Relaxed structures from a DFT study of gaseous IrCp(CO)(OH2); name: aqua(carbonyl)(cyclopentadienyl)iridium

They can include metastable forms and fragments. An ion may have rearranged or come apart. Learned potentials proposed many of the starting structures.

The neutral form of IrCp(CO)(OH2) (6 C, 7 H, 1 Ir and 2 O atoms, singlet), relaxed in ωB97X-D3(BJ):
16
pbc="F F F"
Ir -0.28 0.111 -0.552
C -0.078 -0.566 1.614
C 0.846 -1.339 0.842
C 1.691 -0.402 0.174
C 1.335 0.936 0.625
C 0.272 0.821 1.571
H -0.904 -0.982 2.195
H 0.874 -2.423 0.755
H 2.517 -0.643 -0.495
H 1.855 1.853 0.35
H -0.201 1.628 2.126
C -0.139 0.725 -2.266
O -0.065 1.112 -3.36
O -2.41 -0.348 -0.851
H -2.843 0.471 -1.126
H -2.468 -0.953 -1.602

The cation of IrCp(CO)(OH2) (6 C, 7 H, 1 Ir and 2 O atoms, charge +1, doublet), relaxed in ωB97X-D3(BJ):
16
pbc="F F F"
Ir -0.295 0.045 -0.56
C -0.101 -0.535 1.58
C 0.851 -1.299 0.83
C 1.695 -0.37 0.148
C 1.307 0.968 0.547
C 0.223 0.858 1.469
H -0.899 -0.952 2.196
H 0.886 -2.385 0.743
H 2.523 -0.622 -0.515
H 1.793 1.892 0.235
H -0.296 1.685 1.955
C 0.081 0.655 -2.325
O 0.388 1.034 -3.351
O -2.35 -0.41 -0.969
H -2.987 -0.521 -0.25
H -2.82 -0.044 -1.731

The anion of IrCp(CO)(OH2) (6 C, 7 H, 1 Ir and 2 O atoms, charge -1, doublet), relaxed in ωB97X-D3(BJ):
16
pbc="F F F"
Ir -0.002 -0.613 -0.726
C 0.419 -1.28 1.448
C 1.686 -1.165 0.793
C 1.815 0.193 0.364
C 0.648 0.917 0.797
C -0.208 0.006 1.494
H 0.007 -2.198 1.87
H 2.407 -1.966 0.636
H 2.667 0.618 -0.167
H 0.464 1.982 0.653
H -1.159 0.247 1.968
C -0.357 -0.248 -2.454
O -0.611 0.016 -3.579
O -2.866 1.324 -0.765
H -2.108 0.708 -0.614
H -2.801 1.458 -1.719

The neutral form of Ir(CO)(OH2) (1 C, 2 H, 1 Ir and 2 O atoms, doublet), relaxed in ωB97X-D3(BJ):
6
pbc="F F F"
Ir 0.363 -0.254 -0.035
C 1.798 -1.06 -0.762
O 2.714 -1.574 -1.23
O -1.375 0.724 0.836
H -2.193 0.477 0.39
H -1.308 1.686 0.801

The cation of Ir(CO)(OH2) (1 C, 2 H, 1 Ir and 2 O atoms, charge +1, triplet), relaxed in ωB97X-D3(BJ):
6
pbc="F F F"
Ir 0.352 -0.212 -0.146
C 1.858 -1.129 -0.806
O 2.758 -1.679 -1.202
O -1.35 0.825 0.607
H -2.174 0.411 0.893
H -1.443 1.784 0.655

The anion of Ir(CO)(OH2) (1 C, 2 H, 1 Ir and 2 O atoms, charge -1, singlet), relaxed in ωB97X-D3(BJ):
6
pbc="F F F"
Ir 0.094 -0.365 0.214
C 1.26 -1.52 -0.395
O 2.052 -2.283 -0.83
O -1.307 1.289 0.687
H -1.614 1.07 -0.221
H -0.485 1.809 0.544
